Relaxed structures from a DFT study of one N2 molecule in amorphous SiO2

They can include metastable forms, forms that only their symmetry keeps from distorting, and reference structures, such as a clean host or a free molecule. Many lattices were held, and may come from another functional. Learned potentials proposed many of the starting structures, and made any amorphous part.

A cell of the film with one added N2 (2 N, 72 O and 36 Si atoms), relaxed in r2SCAN+rVV10:
110
Lattice="11.3752 -0.1831 0.0838 -0.1831 11.777 0.3769 0.0838 0.3769 11.9592" pbc="T T T"
O 2.437 0.177 0.283
Si 6.57 1.878 0.266
Si 2.949 10.5 0.498
Si 1.821 1.617 0.699
O 10.874 10.854 0.674
O 5.273 1.685 1.214
O 7.767 2.417 1.186
Si 3.942 5.633 1.321
O 0.387 1.678 1.436
O 4.568 4.184 1.638
O 2.81 2.283 1.785
Si 9.661 5.68 1.756
O 5.011 6.681 1.904
O 3.501 9.982 1.906
O 2.485 5.829 1.974
O 9.099 9.682 2.01
Si 4.335 2.662 2.107
O 11.23 5.51 2.115
Si 10.576 10.307 2.179
O 8.815 4.459 2.391
O 9.12 7.049 2.368
O 6.848 8.426 2.446
Si 8.331 2.936 2.598
O 0.249 9.352 2.568
Si 8.433 8.43 2.751
Si 10.984 1.266 2.91
O 9.552 1.961 2.931
Si 1.19 5.856 2.931
Si 5.675 7.51 3.089
O 10.614 11.436 3.347
Si 3.732 9.781 3.471
O 4.657 2.537 3.692
O 7.247 2.82 3.797
O 1.16 7.237 3.78
O 4.554 8.43 3.78
O 1.308 4.606 3.961
Si 0.924 8.829 3.952
O 4.61 11.022 4.018
O 0.413 2.093 4.076
O 6.303 6.563 4.239
O 2.308 9.632 4.209
O 8.743 8.642 4.313
Si 5.945 2.381 4.671
Si 0.413 3.552 4.793
O 10.284 3.98 4.996
O 7.085 10.505 5.052
O 5.997 0.873 5.244
O 0 9.151 5.217
O 8.606 6.031 5.35
Si 5.601 11.095 5.299
Si 7.114 6.627 5.639
Si 8.036 9.323 5.583
O 5.855 3.281 6.013
Si 9.434 4.838 6.067
O 0.987 3.35 6.287
O 7.173 8.123 6.258
O 4.972 10.139 6.443
O 9.2 9.839 6.564
Si 10.75 9.387 6.721
O 8.335 3.877 6.771
O 6.41 5.703 6.754
Si 6.751 4.142 7.044
O 10.452 5.477 7.142
O 2.709 11.082 7.161
O 0.114 10.837 7.29
O 2.971 8.462 7.387
Si 3.755 9.895 7.459
Si 0.658 2.584 7.654
O 10.847 8.098 7.679
O 1.557 1.258 7.782
O 10.464 1.906 7.862
Si 1.404 11.437 8.045
O 1.334 6.474 8.053
Si 11.099 6.572 8.134
N 4.71 1.374 8.586
O 6.488 3.872 8.604
Si 2.522 7.439 8.584
O 0.942 3.557 8.917
O 4.311 9.983 8.953
O 3.855 6.698 9.131
Si 9.965 1.267 9.267
O 8.382 0.945 9.354
N 4.208 1.725 9.514
O 1.612 10.764 9.503
O 10.361 6.462 9.567
O 1.838 8.19 9.856
O 10.578 11.664 9.961
Si 6.893 4.486 10.052
O 6.483 10.687 10.131
O 8.504 4.707 10.19
O 6.132 5.904 10.268
Si 5.077 9.937 10.349
Si 0.395 3.385 10.441
O 10.467 2.222 10.482
Si 4.803 6.816 10.451
Si 1.254 9.534 10.494
Si 9.843 5.472 10.728
O 5.229 8.365 10.745
Si 7.526 11.688 10.817
O 11.02 9.3 10.851
O 6.375 3.379 11.104
O 11.14 4.561 11.095
Si 10.288 10.701 11.238
O 1.648 2.867 11.319
O 8.684 10.706 11.393
O 4.28 10.836 11.432
O 7.026 0.819 11.585
O 3.931 6.254 11.692
O 1.96 9.797 11.918
O 9.49 6.194 12.122

A cell of the film with one added N2 (2 N, 72 O and 36 Si atoms), relaxed in r2SCAN+rVV10:
110
Lattice="11.3752 -0.1831 0.0838 -0.1831 11.777 0.3769 0.0838 0.3769 11.9592" pbc="T T T"
O 2.445 0.186 0.291
Si 6.561 1.875 0.272
Si 2.957 10.509 0.504
Si 1.82 1.622 0.711
O 10.879 10.845 0.673
O 5.268 1.676 1.227
O 7.753 2.436 1.185
Si 3.939 5.629 1.339
O 0.385 1.67 1.446
O 4.569 4.178 1.642
O 2.805 2.286 1.801
Si 9.641 5.673 1.754
O 4.999 6.674 1.941
O 3.516 9.985 1.909
O 2.47 5.809 1.969
O 9.102 9.663 1.991
Si 4.333 2.66 2.118
O 11.217 5.53 2.089
Si 10.578 10.286 2.172
O 8.825 4.445 2.413
O 9.087 7.034 2.37
O 6.836 8.438 2.442
Si 8.327 2.925 2.603
O 0.244 9.327 2.567
Si 8.42 8.428 2.745
Si 10.973 1.242 2.912
O 9.539 1.934 2.92
Si 1.17 5.841 2.917
Si 5.678 7.516 3.106
O 10.611 11.412 3.343
Si 3.733 9.782 3.476
O 4.655 2.537 3.703
O 7.247 2.801 3.805
O 1.154 7.212 3.786
O 4.565 8.44 3.803
O 1.249 4.569 3.924
Si 0.923 8.807 3.951
O 4.598 11.03 4.031
O 0.389 2.056 4.093
O 6.345 6.589 4.25
O 2.305 9.614 4.202
O 8.738 8.651 4.304
Si 5.944 2.378 4.682
Si 0.388 3.521 4.795
O 10.26 3.941 5.022
N 3.667 5.581 5.035
O 7.081 10.512 5.054
O 0.007 9.133 5.222
O 5.983 0.873 5.268
Si 5.595 11.094 5.308
O 8.631 6.031 5.371
Si 8.045 9.338 5.58
Si 7.146 6.64 5.654
O 5.858 3.293 6.013
Si 9.437 4.824 6.092
N 3.491 5.519 6.131
O 0.994 3.341 6.281
O 7.203 8.135 6.276
O 4.975 10.126 6.446
O 9.215 9.864 6.547
Si 10.756 9.385 6.72
O 8.331 3.877 6.802
O 6.431 5.715 6.764
Si 6.746 4.149 7.056
O 10.469 5.458 7.156
O 2.719 11.082 7.163
O 0.131 10.826 7.294
O 2.971 8.458 7.401
Si 3.758 9.89 7.465
Si 0.67 2.583 7.656
O 10.823 8.093 7.679
O 1.57 1.257 7.79
O 10.477 1.905 7.865
O 1.321 6.485 8.083
Si 11.087 6.572 8.148
Si 1.416 11.436 8.051
O 6.453 3.871 8.609
Si 2.525 7.437 8.602
O 0.95 3.558 8.92
O 4.318 9.992 8.956
O 3.859 6.702 9.15
Si 9.975 1.264 9.27
O 8.39 0.952 9.362
O 1.619 10.762 9.508
O 10.329 6.461 9.572
O 1.852 8.192 9.876
O 10.581 11.656 9.957
Si 6.872 4.476 10.057
O 6.485 10.702 10.127
O 8.487 4.681 10.187
O 6.132 5.905 10.284
Si 0.401 3.387 10.444
Si 5.081 9.949 10.352
O 10.483 2.212 10.487
Si 4.809 6.825 10.467
Si 1.262 9.537 10.505
Si 9.82 5.458 10.727
O 5.235 8.378 10.753
Si 7.532 11.694 10.821
O 11.027 9.296 10.855
O 6.347 3.366 11.104
O 11.128 4.56 11.089
Si 10.291 10.695 11.236
O 1.652 2.876 11.331
O 8.687 10.704 11.391
O 4.283 10.854 11.431
O 7.036 0.818 11.598
O 3.94 6.269 11.713
O 1.966 9.806 11.929
O 9.454 6.172 12.122

A cell of the film with one added N2 (2 N, 72 O and 36 Si atoms), relaxed in r2SCAN+rVV10:
110
Lattice="11.3752 -0.1831 0.0838 -0.1831 11.777 0.3769 0.0838 0.3769 11.9592" pbc="T T T"
O 2.421 0.151 0.346
Si 6.566 1.897 0.275
Si 2.932 10.481 0.51
Si 1.811 1.607 0.712
O 10.888 10.852 0.666
O 5.269 1.695 1.221
O 7.758 2.453 1.19
Si 3.942 5.644 1.317
O 0.372 1.696 1.438
O 4.569 4.193 1.625
O 2.802 2.3 1.779
Si 9.681 5.673 1.771
O 5.025 6.692 1.873
O 3.517 9.928 1.893
O 2.501 5.838 2.003
O 9.121 9.668 1.986
Si 4.328 2.676 2.106
O 11.249 5.503 2.132
Si 10.592 10.303 2.173
O 8.835 4.458 2.417
O 9.139 7.043 2.379
O 6.867 8.42 2.451
Si 8.328 2.943 2.61
O 0.266 9.356 2.58
Si 8.453 8.428 2.745
Si 10.972 1.267 2.911
O 9.531 1.943 2.938
Si 1.202 5.855 2.954
Si 5.691 7.495 3.076
O 10.619 11.434 3.338
Si 3.752 9.756 3.463
O 4.646 2.561 3.692
O 7.238 2.83 3.803
O 1.165 7.236 3.8
O 4.575 8.407 3.785
O 1.317 4.603 3.982
Si 0.939 8.829 3.965
O 4.634 11.006 3.986
O 0.405 2.092 4.075
O 6.316 6.521 4.205
O 2.331 9.624 4.211
O 8.773 8.668 4.299
Si 5.933 2.394 4.672
Si 0.413 3.546 4.801
O 10.283 3.972 5.001
O 7.101 10.528 5.053
O 5.975 0.88 5.231
O 0.025 9.149 5.238
O 8.615 6.035 5.348
Si 5.607 11.099 5.279
Si 7.114 6.62 5.612
Si 8.044 9.332 5.566
O 5.848 3.283 6.021
Si 9.432 4.836 6.067
O 7.148 8.13 6.19
O 0.985 3.334 6.294
O 4.964 10.151 6.421
O 9.206 9.829 6.558
O 6.41 5.712 6.741
Si 10.752 9.375 6.735
O 8.328 3.883 6.772
Si 6.744 4.151 7.046
O 10.455 5.468 7.141
O 2.703 11.097 7.165
O 0.113 10.824 7.312
O 2.976 8.478 7.382
Si 3.756 9.912 7.448
Si 0.649 2.578 7.663
O 10.835 8.081 7.695
O 1.55 1.256 7.815
O 10.456 1.891 7.855
O 1.356 6.475 8.014
Si 11.12 6.551 8.131
Si 1.401 11.435 8.062
O 6.479 3.892 8.607
Si 2.526 7.447 8.568
O 0.912 3.561 8.925
O 4.326 10.013 8.935
O 3.855 6.709 9.123
N 8.032 8.453 9.06
O 8.368 0.941 9.349
Si 9.954 1.246 9.256
O 1.61 10.755 9.516
O 10.436 6.401 9.584
O 1.824 8.182 9.841
O 10.56 11.637 9.941
Si 6.881 4.501 10.059
N 8.151 8.064 10.095
O 8.493 4.731 10.198
O 6.461 10.712 10.162
O 6.107 5.912 10.285
Si 5.051 9.963 10.351
O 10.461 2.183 10.481
Si 0.385 3.35 10.451
Si 4.781 6.83 10.456
Si 1.244 9.52 10.497
Si 9.857 5.447 10.748
O 5.186 8.388 10.75
Si 7.518 11.704 10.833
O 11.008 9.29 10.857
O 6.363 3.385 11.102
O 11.122 4.504 11.146
Si 10.283 10.697 11.239
O 1.652 2.813 11.301
O 8.68 10.725 11.408
O 4.239 10.868 11.418
O 7.036 0.839 11.606
O 3.898 6.268 11.69
O 1.949 9.774 11.923
O 9.517 6.18 12.138

A cell of the film with one added N2 (2 N, 72 O and 36 Si atoms), relaxed in r2SCAN+rVV10:
110
Lattice="11.3752 -0.1831 0.0838 -0.1831 11.777 0.3769 0.0838 0.3769 11.9592" pbc="T T T"
O 2.477 0.195 0.226
Si 6.58 1.854 0.295
Si 2.956 10.501 0.454
Si 1.874 1.616 0.717
O 10.827 10.824 0.697
O 7.79 2.419 1.182
O 5.302 1.677 1.268
Si 3.909 5.636 1.294
O 0.432 1.632 1.426
O 4.508 4.167 1.562
Si 9.633 5.718 1.74
O 2.836 2.212 1.862
O 5.003 6.644 1.901
O 3.484 9.955 1.861
O 2.453 5.832 1.957
Si 4.349 2.669 2.125
O 11.19 5.521 2.144
O 8.997 9.761 2.082
Si 10.501 10.336 2.213
O 9.1 7.115 2.292
O 8.739 4.529 2.377
O 6.792 8.418 2.518
Si 8.353 2.977 2.579
O 0.149 9.358 2.596
Si 8.385 8.451 2.773
Si 11.021 1.299 2.905
O 9.649 2.098 2.858
Si 1.168 5.873 2.934
Si 5.614 7.476 3.111
Si 3.692 9.755 3.428
O 10.57 11.48 3.364
O 4.701 2.632 3.706
O 7.305 2.777 3.801
O 1.151 7.264 3.766
O 4.451 8.372 3.762
O 4.625 10.965 3.949
O 1.297 4.642 3.986
Si 0.883 8.848 3.951
O 0.466 2.116 4.067
O 2.26 9.677 4.163
O 6.212 6.519 4.267
O 8.733 8.582 4.337
Si 5.985 2.365 4.663
Si 0.423 3.561 4.81
O 10.278 3.957 5.011
O 7.075 10.447 5.063
O 5.955 0.833 5.164
O -0.012 9.148 5.244
Si 5.585 11.047 5.249
O 8.54 5.972 5.303
N 9.28 0.875 5.535
Si 7.059 6.57 5.643
Si 8.012 9.256 5.604
O 5.949 3.201 6.044
Si 9.435 4.853 6.057
N 8.513 0.903 6.339
O 0.984 3.36 6.312
O 7.131 8.064 6.266
O 4.928 10.109 6.389
O 9.166 9.747 6.608
Si 10.744 9.398 6.744
O 6.387 5.646 6.775
O 8.389 3.909 6.856
O 10.472 5.585 7.049
Si 6.787 4.102 7.085
O 2.668 11.058 7.109
O 0.059 10.91 7.254
O 2.958 8.447 7.392
Si 3.728 9.887 7.428
Si 0.708 2.602 7.697
O 1.589 1.259 7.791
O 10.938 8.155 7.75
O 10.515 1.958 7.971
Si 1.384 11.44 8.011
O 1.34 6.449 8.07
Si 11.115 6.595 8.126
O 6.494 3.825 8.636
Si 2.529 7.42 8.589
O 4.317 10.026 8.907
O 1.037 3.564 8.958
O 3.875 6.687 9.112
Si 10.025 1.292 9.366
O 1.58 10.714 9.441
O 8.435 1.009 9.471
O 10.322 6.43 9.522
O 1.854 8.162 9.872
O 10.587 11.651 10
Si 6.891 4.449 10.081
O 6.488 10.744 10.086
O 8.506 4.661 10.226
O 6.132 5.874 10.287
Si 5.096 9.959 10.295
Si 4.822 6.824 10.431
Si 0.485 3.418 10.483
Si 1.241 9.514 10.469
O 10.594 2.208 10.576
Si 9.847 5.457 10.717
O 5.27 8.38 10.671
Si 7.537 11.693 10.843
O 11.011 9.27 10.852
O 6.359 3.341 11.124
O 11.177 4.593 11.081
Si 10.273 10.662 11.252
O 1.744 2.954 11.386
O 8.666 10.655 11.386
O 4.29 10.829 11.395
O 7.026 0.78 11.641
O 3.918 6.316 11.675
O 1.944 9.822 11.882
O 9.504 6.202 12.099

A cell of the film with one added N2 (2 N, 72 O and 36 Si atoms), relaxed in r2SCAN+rVV10:
110
Lattice="11.3752 -0.1831 0.0838 -0.1831 11.777 0.3769 0.0838 0.3769 11.9592" pbc="T T T"
Si 6.473 1.874 0.25
O 2.386 0.161 0.345
Si 2.897 10.485 0.533
Si 1.751 1.606 0.716
O 10.881 10.846 0.676
O 5.153 1.632 1.155
O 7.564 2.575 1.189
Si 3.919 5.631 1.315
O 0.315 1.676 1.445
O 4.537 4.16 1.514
O 2.732 2.325 1.778
Si 9.686 5.638 1.79
O 5.056 6.622 1.867
O 3.47 9.944 1.924
Si 4.278 2.667 2.046
O 9.182 9.566 1.963
O 11.271 5.462 2.074
O 2.522 5.833 2.083
Si 10.615 10.27 2.178
O 8.872 4.404 2.434
O 6.909 8.352 2.379
O 9.189 6.978 2.497
Si 8.249 2.932 2.593
O 0.333 9.374 2.599
O 9.37 1.811 2.791
Si 8.476 8.377 2.759
Si 10.85 1.234 2.876
Si 1.176 5.825 2.965
Si 5.731 7.458 3.04
O 10.568 11.399 3.343
Si 3.762 9.713 3.473
O 4.656 2.609 3.618
O 4.629 8.385 3.738
O 7.231 2.842 3.848
O 1.071 7.194 3.827
O 1.257 4.564 3.985
Si 0.942 8.799 3.995
O 4.641 10.968 3.987
N 2.34 0.563 4.124
O 0.163 2.131 4.064
O 6.359 6.527 4.204
O 8.707 8.704 4.311
O 2.38 9.487 4.272
Si 5.888 2.421 4.661
Si 0.294 3.561 4.802
N 2.751 1.17 4.96
O 10.202 4.055 5.006
O 7.083 10.591 5.12
O 5.881 0.909 5.227
O 0.012 9.181 5.243
Si 5.568 11.116 5.306
O 8.606 6.132 5.464
Si 7.08 6.669 5.647
Si 8.004 9.364 5.592
O 5.765 3.32 6
Si 9.374 4.872 6.121
O 7.083 8.182 6.223
O 0.879 3.302 6.282
O 4.907 10.166 6.437
O 9.179 9.821 6.586
O 6.335 5.748 6.737
Si 10.726 9.361 6.748
O 8.243 3.906 6.758
Si 6.662 4.184 7.029
O 10.41 5.408 7.232
O 2.655 11.057 7.248
O 2.943 8.445 7.397
O 0.079 10.788 7.372
Si 3.721 9.881 7.48
Si 0.573 2.561 7.667
O 10.791 8.044 7.671
O 1.486 1.246 7.824
O 10.383 1.872 7.872
O 1.292 6.461 8.091
Si 1.354 11.423 8.126
Si 11.055 6.54 8.183
O 6.402 3.925 8.588
Si 2.484 7.434 8.598
O 0.843 3.549 8.923
O 4.308 9.966 8.961
O 3.817 6.697 9.143
Si 9.897 1.232 9.281
O 8.317 0.915 9.378
O 10.315 6.456 9.619
O 1.574 10.784 9.595
O 1.805 8.199 9.863
O 10.518 11.633 9.968
Si 6.807 4.478 10.057
O 8.417 4.714 10.229
O 6.438 10.679 10.196
O 6.046 5.885 10.341
Si 5.026 9.938 10.382
O 10.394 2.187 10.496
Si 0.316 3.356 10.452
Si 4.734 6.824 10.482
Si 1.216 9.52 10.541
Si 9.771 5.46 10.767
O 5.173 8.368 10.783
O 10.98 9.275 10.88
Si 7.491 11.673 10.87
O 6.274 3.303 11.024
O 11.053 4.522 11.125
O 1.578 2.822 11.311
Si 10.255 10.682 11.262
O 8.654 10.694 11.438
O 4.207 10.85 11.439
O 7.037 0.811 11.659
O 3.809 6.31 11.707
O 1.919 9.761 11.969
O 9.444 6.187 12.17

A cell of the film with one added N2 (2 N, 72 O and 36 Si atoms), relaxed in r2SCAN+rVV10:
110
Lattice="11.3752 -0.1831 0.0838 -0.1831 11.777 0.3769 0.0838 0.3769 11.9592" pbc="T T T"
O 2.512 0.173 0.221
Si 6.63 1.848 0.283
Si 2.997 10.483 0.442
Si 1.915 1.6 0.706
O 10.883 10.805 0.682
O 7.837 2.413 1.173
O 5.349 1.669 1.254
Si 3.961 5.627 1.279
O 0.469 1.631 1.41
O 4.547 4.153 1.545
Si 9.69 5.702 1.735
O 3.531 9.933 1.845
O 2.881 2.191 1.851
O 2.508 5.832 1.947
O 5.063 6.627 1.885
Si 4.392 2.657 2.111
O 11.248 5.514 2.137
O 9.057 9.741 2.067
Si 10.562 10.315 2.197
O 9.145 7.094 2.29
O 8.808 4.505 2.373
O 6.845 8.409 2.503
Si 8.401 2.958 2.574
O 0.208 9.334 2.582
Si 8.438 8.437 2.761
Si 11.067 1.281 2.893
O 9.68 2.054 2.863
Si 1.226 5.863 2.927
Si 5.671 7.462 3.095
O 10.639 11.458 3.348
Si 3.745 9.738 3.413
O 4.743 2.624 3.692
O 4.505 8.355 3.746
O 7.345 2.774 3.792
O 1.206 7.248 3.769
Si 0.938 8.833 3.943
O 4.679 10.95 3.927
O 1.358 4.625 3.972
O 0.514 2.105 4.051
O 2.315 9.662 4.153
O 6.273 6.507 4.251
O 8.782 8.574 4.326
Si 6.026 2.358 4.651
Si 0.476 3.549 4.795
O 10.334 3.952 4.993
O 7.125 10.442 5.05
O 5.996 0.824 5.146
O 0.039 9.14 5.231
Si 5.633 11.038 5.231
O 8.6 5.97 5.298
N 9.345 0.841 5.535
Si 7.115 6.562 5.629
Si 8.061 9.249 5.591
O 5.986 3.191 6.034
Si 9.487 4.839 6.045
N 8.551 0.934 6.307
O 1.035 3.345 6.298
O 7.178 8.058 6.252
O 4.973 10.099 6.368
O 9.215 9.739 6.596
Si 10.792 9.384 6.731
O 8.434 3.89 6.827
O 6.441 5.636 6.759
Si 6.835 4.09 7.069
O 10.519 5.556 7.052
O 2.717 11.049 7.098
O 0.108 10.89 7.249
O 3.008 8.439 7.377
Si 3.778 9.878 7.412
Si 0.756 2.59 7.684
O 10.978 8.134 7.73
O 1.634 1.246 7.782
O 10.563 1.946 7.958
Si 1.432 11.427 8.002
O 1.392 6.437 8.05
Si 11.166 6.577 8.116
O 6.551 3.818 8.622
Si 2.58 7.408 8.572
O 1.087 3.553 8.945
O 4.373 10.018 8.888
O 3.926 6.677 9.096
Si 10.074 1.28 9.353
O 1.633 10.702 9.433
O 8.484 0.998 9.457
O 10.383 6.421 9.519
O 1.9 8.148 9.854
O 10.635 11.639 9.986
Si 6.945 4.443 10.067
O 6.535 10.736 10.08
O 8.56 4.656 10.214
O 6.183 5.867 10.273
Si 5.142 9.951 10.282
Si 4.872 6.815 10.417
Si 0.536 3.404 10.471
Si 1.288 9.498 10.455
O 10.643 2.195 10.565
Si 9.903 5.446 10.71
O 5.316 8.373 10.658
O 11.057 9.257 10.832
Si 7.586 11.684 10.833
O 6.413 3.335 11.111
O 11.231 4.577 11.074
Si 10.323 10.65 11.238
O 1.796 2.935 11.371
O 8.716 10.647 11.375
O 4.328 10.819 11.378
O 7.077 0.774 11.63
O 3.968 6.306 11.66
O 1.989 9.8 11.871
O 9.559 6.188 12.094

A cell of the film with one added N2 (2 N, 72 O and 36 Si atoms), relaxed in r2SCAN+rVV10:
110
Lattice="11.7281 0.0129 -0.0083 0.0129 11.4017 0.174 -0.0083 0.174 11.5722" pbc="T T T"
Si 3.391 1.836 0.237
Si 11.46 8.787 0.229
O 2.455 0.53 0.271
Si 2.347 10.318 0.258
O 3.636 5.283 0.416
Si 5.241 5.387 0.526
O 0.78 9.968 0.508
O 8.786 6.451 0.849
O 7.828 11.154 0.948
O 11.368 3.285 1.03
O 3.209 9.475 1.355
O 10.855 8.047 1.55
O 5.842 9.435 1.555
O 3.826 2.456 1.678
Si 9.358 7.503 1.94
Si 7.325 9.977 1.939
O 8.353 8.752 2.048
O 5.477 5.64 2.111
Si 4.461 9.849 2.308
Si 0.065 3.681 2.537
O 4.379 11.434 2.485
Si 4.496 1.524 2.826
O 1.597 3.266 2.791
O 11.643 5.284 2.892
O 6.077 1.781 3.066
O 8.698 1.382 3.331
O 9.477 6.696 3.342
O 7.166 10.679 3.392
O 10.807 2.868 3.482
Si 4.915 5.558 3.642
N 1.162 11.132 3.581
Si 7.233 0.809 3.693
O 3.831 4.376 3.801
O 4.436 9.301 3.814
Si 2.698 3.241 3.982
Si 10.807 6.067 4.04
O 3.545 1.845 4.1
Si 9.412 2.57 4.179
O 8.319 3.777 4.191
O 4.15 6.844 4.243
O 6.25 5.41 4.535
N 0.539 11.091 4.501
O 11.505 7.323 4.811
Si 4.1 8.266 4.994
O 10.494 4.996 5.232
O 7.034 0.807 5.288
O 1.818 3.368 5.329
Si 7.304 4.46 5.264
O 2.626 8.639 5.565
O 9.736 2.118 5.69
O 6.434 3.307 5.991
O 9.599 8.836 5.984
Si 10.92 7.918 6.217
O 5.106 8.346 6.269
O 8.174 5.277 6.369
Si 6.673 1.799 6.505
Si 9.768 5.285 6.672
Si 2.071 3.7 6.876
O 2.265 5.311 6.946
O 9.348 11.152 6.904
Si 9.378 1.307 7.041
O 0.4 8.679 6.964
Si 2.007 8.822 7.049
O 10.334 6.715 7.141
O 7.191 9.574 7.144
Si 8.808 9.668 7.13
O 5.332 1.241 7.159
O 3.399 2.989 7.404
O 7.913 1.789 7.55
Si 5.804 8.871 7.636
O 2.38 10.235 7.745
O 0.853 3.24 7.816
O 10.116 4.202 7.802
O 2.703 7.679 7.997
O 10.511 1.638 8.135
Si 4.376 2.014 8.2
Si 2.238 6.17 8.307
Si 11.117 3.106 8.446
O 4.866 9.909 8.477
O 9.301 9.15 8.59
O 6.136 7.641 8.663
O 0.713 6.245 8.842
O 3.555 0.806 8.901
Si 3.452 10.593 8.92
O 5.317 2.944 9.154
O 3.087 5.391 9.449
O 11.183 3.27 10.042
O 7.89 6.118 9.995
Si 6.818 7.344 10.107
Si 8.869 9.629 10.067
O 8.483 11.21 10.052
Si 0.264 6.414 10.377
O 2.89 10.079 10.355
O 10.431 6.172 10.451
O 7.611 8.711 10.564
O 7.32 2.043 10.716
Si 5.884 2.753 10.668
O 2.689 3.202 10.95
Si 2.626 4.823 10.913
O 0.561 7.907 10.902
O 10.138 9.493 11.039
Si 8.325 0.852 11.122
Si 9.027 5.746 11.086
O 4.858 1.634 11.249
O 1.142 5.366 11.247
O 5.763 6.839 11.237
Si 10.336 3.101 11.412
O 9.104 4.172 11.431
O 9.716 1.603 11.513
O 5.874 4.171 11.486

A cell of the film with one added N2 (2 N, 72 O and 36 Si atoms), relaxed in r2SCAN+rVV10:
110
Lattice="11.7281 0.0129 -0.0083 0.0129 11.4017 0.174 -0.0083 0.174 11.5722" pbc="T T T"
Si 3.386 1.829 0.229
Si 11.458 8.777 0.214
Si 2.348 10.307 0.249
O 2.451 0.52 0.27
O 3.63 5.279 0.401
Si 5.235 5.381 0.515
O 0.782 9.953 0.507
O 8.773 6.436 0.839
O 7.832 11.149 0.939
O 11.36 3.282 1.02
O 3.211 9.466 1.347
O 10.854 8.017 1.522
O 5.847 9.434 1.538
O 3.827 2.445 1.669
Si 9.356 7.489 1.925
Si 7.331 9.969 1.927
O 8.356 8.742 2.031
O 5.466 5.635 2.101
Si 4.467 9.838 2.297
Si 0.063 3.673 2.527
O 4.372 11.42 2.484
Si 4.494 1.512 2.819
O 1.595 3.254 2.775
O 11.645 5.275 2.885
O 6.076 1.768 3.053
O 8.696 1.377 3.322
O 9.476 6.685 3.327
O 7.171 10.668 3.382
O 10.805 2.86 3.474
N 11.201 10.627 3.526
Si 4.908 5.547 3.632
Si 7.233 0.798 3.682
O 3.827 4.363 3.788
O 4.45 9.277 3.798
Si 2.693 3.227 3.97
Si 10.804 6.058 4.029
N 0.406 11.052 3.951
O 3.545 1.835 4.091
Si 9.41 2.564 4.17
O 8.318 3.771 4.181
O 4.141 6.827 4.245
O 6.247 5.4 4.521
O 11.499 7.317 4.798
Si 4.099 8.255 4.984
O 10.491 4.99 5.223
O 7.031 0.797 5.277
O 1.812 3.358 5.315
Si 7.301 4.454 5.253
O 2.625 8.637 5.55
O 9.735 2.109 5.681
O 6.432 3.298 5.979
O 9.592 8.829 5.972
Si 10.914 7.912 6.203
O 5.103 8.339 6.261
O 8.169 5.272 6.358
Si 6.668 1.79 6.492
Si 9.763 5.28 6.662
Si 2.065 3.691 6.861
O 2.258 5.302 6.93
O 0.393 8.683 6.942
O 9.352 11.145 6.892
Si 9.373 1.3 7.032
Si 2.002 8.818 7.032
O 5.326 1.234 7.145
O 10.33 6.711 7.13
O 7.187 9.572 7.135
Si 8.804 9.662 7.12
O 3.393 2.983 7.392
O 7.907 1.778 7.538
Si 5.801 8.867 7.627
O 2.375 10.226 7.735
O 0.846 3.229 7.801
O 10.111 4.197 7.793
O 2.691 7.67 7.981
O 10.502 1.634 8.13
Si 4.371 2.007 8.187
Si 2.229 6.16 8.291
Si 11.112 3.101 8.435
O 4.862 9.904 8.467
O 9.298 9.144 8.58
O 6.133 7.638 8.654
O 0.703 6.231 8.826
O 3.549 0.8 8.889
Si 3.448 10.587 8.908
O 5.313 2.936 9.142
O 3.077 5.381 9.435
O 11.185 3.267 10.031
O 7.885 6.112 9.981
O 8.477 11.205 10.04
Si 6.816 7.339 10.097
Si 8.868 9.624 10.058
O 2.888 10.073 10.345
O 10.425 6.171 10.444
Si 0.258 6.41 10.361
O 7.611 8.704 10.556
O 7.314 2.035 10.708
Si 5.878 2.745 10.657
O 2.68 3.196 10.945
Si 2.619 4.817 10.901
O 0.559 7.907 10.872
O 10.138 9.495 11.029
Si 8.323 0.846 11.11
Si 9.02 5.739 11.073
O 4.849 1.626 11.235
O 1.137 5.365 11.235
O 5.76 6.833 11.227
Si 10.333 3.096 11.398
O 9.098 4.163 11.412
O 9.715 1.597 11.497
O 5.867 4.163 11.475
